Relaxed surfaces of CuNiSb2 (P-3m1)

Miller indices refer to the conventional cell with roughly a = 4.0 Å, c = 5.1 Å. A slab's termination, or an adsorbate's site, needn't be the most stable one. Unless it was free, the lattice is the bulk crystal's, which may come from another functional.

A (10-10) slab (3 Cu, 3 Ni and 6 Sb atoms), relaxed in RPBE:
12
Lattice="4.1435 0 0 0 5.2045 0 0 0 23.8491" pbc="T T F"
Sb 0 3.852 7.311
Cu 2.072 0.1 8.375
Ni 2.072 2.769 8.478
Sb 0 1.477 9.364
Sb 2.072 3.83 10.852
Cu 0 0 11.925
Ni 0 2.602 11.925
Sb 2.072 1.375 12.997
Sb 0 3.727 14.485
Ni 2.072 2.436 15.371
Cu 2.072 5.105 15.474
Sb 0 1.353 16.538

A (10-10) slab with F added as an adsorbate (6 Cu, 1 F, 6 Ni and 12 Sb atoms), relaxed in RPBE with the first 16 atoms held:
25
Lattice="4.1435 5.2045 0 -4.1435 5.2045 0 0 0 23.8491" pbc="T T F"
Sb 0 3.852 6.061
Sb 0 9.056 6.061
Cu -2.072 5.304 7.125
Cu 2.072 5.304 7.125
Ni -2.072 2.769 7.228
Ni 2.072 2.769 7.228
Sb 0 1.477 8.114
Sb 0 6.682 8.114
Sb -2.072 3.83 9.602
Sb 2.072 3.83 9.602
Cu 0 0 10.675
Ni 0 2.602 10.675
Cu 0 5.205 10.675
Ni 0 7.807 10.675
Sb -2.072 6.579 11.747
Sb 2.072 6.579 11.747
Sb 0 3.729 13.183
Sb 0 8.952 13.206
Ni -2.079 7.665 14.102
Ni 2.079 7.665 14.102
Cu -2.101 5.128 14.243
Cu 2.101 5.128 14.243
Sb 0 1.416 15.303
Sb 0 6.606 15.302
F 0 7.558 17.053

A (10-10) slab with F added as an adsorbate (6 Cu, 1 F, 6 Ni and 12 Sb atoms), relaxed in RPBE with the first 16 atoms held:
25
Lattice="4.1435 5.2045 0 -4.1435 5.2045 0 0 0 23.8491" pbc="T T F"
Sb 0 3.852 6.061
Sb 0 9.056 6.061
Cu -2.072 5.304 7.125
Cu 2.072 5.304 7.125
Ni -2.072 2.769 7.228
Ni 2.072 2.769 7.228
Sb 0 1.477 8.114
Sb 0 6.682 8.114
Sb -2.072 3.83 9.602
Sb 2.072 3.83 9.602
Cu 0 0 10.675
Ni 0 2.602 10.675
Cu 0 5.205 10.675
Ni 0 7.807 10.675
Sb -2.072 6.579 11.747
Sb 2.072 6.579 11.747
Sb 0.007 8.948 13.09
Sb 0.009 3.709 13.19
Ni -2.03 7.635 14.147
Ni 2.05 7.641 14.143
Cu -2.099 5.114 14.151
Cu 2.115 5.115 14.152
Sb 0.008 1.355 15.257
Sb 0.017 7.112 15.621
F 0.072 5.181 16.281
